Computed properties of Zr3TiP2S4 (Pm)

This crystal was derived from Ti2PSe2 (R-3m; itself a constructed crystal) by replacing 75% of the Ti by Zr in an ordered pattern, then replacing Se by S.

Structure relaxed by r2SCAN+D3(BJ) in our DFT code. Relaxed separately: the hybrid HSE06+D3(BJ) (our DFT code), rVV10 (our DFT code) and vdW-DF2 (VASP).

Computing times, on virtual CPUs of a shared AMD EPYC server
Method | k-points | One run
r2SCAN+D3(BJ) (our DFT code) | 8×5×3 | 65 s on 1 CPU
rVV10 (our DFT code) | 8×5×3 | 34 s on 1 CPU
vdW-DF2 (VASP) | 8×5×3 | not given
r2SCAN+rVV10 (VASP) | 8×5×3 | not given
HSE06+D3(BJ) (our DFT code) | 8×5×3 | 2 min on 2 CPUs
One run is the wall time to compute the 10-atom cell from scratch, at fixed geometry with those k-points, plus any analysis of its bands, orbitals and charges, which differs between methods.

The formation energy's elemental references include orthorhombic P and the S8 molecule. HSE06+D3(BJ) (our DFT code): In tests on layered crystals, this functional made a layer's own lattice about 1% too small, and put the layers about 3% too close. HSE06+D3(BJ) tends to make a metal's bands too wide and its moments too large, so a GGA is often nearer to measurement. vdW-DF2 is the second nonlocal van der Waals functional, made for molecules. The density of states is a broadened average over interpolated bands, and can be 20% or more from the value at the Fermi level itself.

The crystal is monoclinic (Pm). Its primitive cell in POSCAR format:
Zr3TiP2S4
1.0
1.8122 3.1389 0
5.4304 -3.1353 -0.0051
1.8164 -1.0487 -8.8147
P Zr Ti S
2 3 1 4
Direct
0 0.0042 0.0072
0.5 0.4917 0.005
0 0.3932 0.8219
0.5 0.89 0.8298
0 0.6043 0.1829
0.5 0.111 0.1689
0.5 0.7366 0.3369
0 0.2071 0.3271
0.5 0.278 0.6587
0 0.7838 0.6617

Property | r2SCAN+D3(BJ) | HSE06+D3(BJ) | rVV10 | vdW-DF2
Formation energy (eV/atom) | −1.652 | −1.651 | −1.460 | −1.482
Volume per atom (Å³) | 20.03 | 18.85 | 20.57 | 22.03
Bulk modulus (GPa) | n/a | n/a | 53 | n/a
Density of states at E_F (states/eV per atom) | 0.43 | 0.31 | 0.47 | 0.54
Shear modulus (GPa) | n/a | n/a | 30 | n/a
Highest phonon at Γ (cm⁻¹) | 399 | 426 | 375 | n/a

It has no band gap in r2SCAN+D3(BJ), and the states at the Fermi level are mainly Zr d and Ti d. It has none in HSE06+D3(BJ) either.

At 0 K, r2SCAN+D3(BJ) finds no imaginary vibration at the zone centre.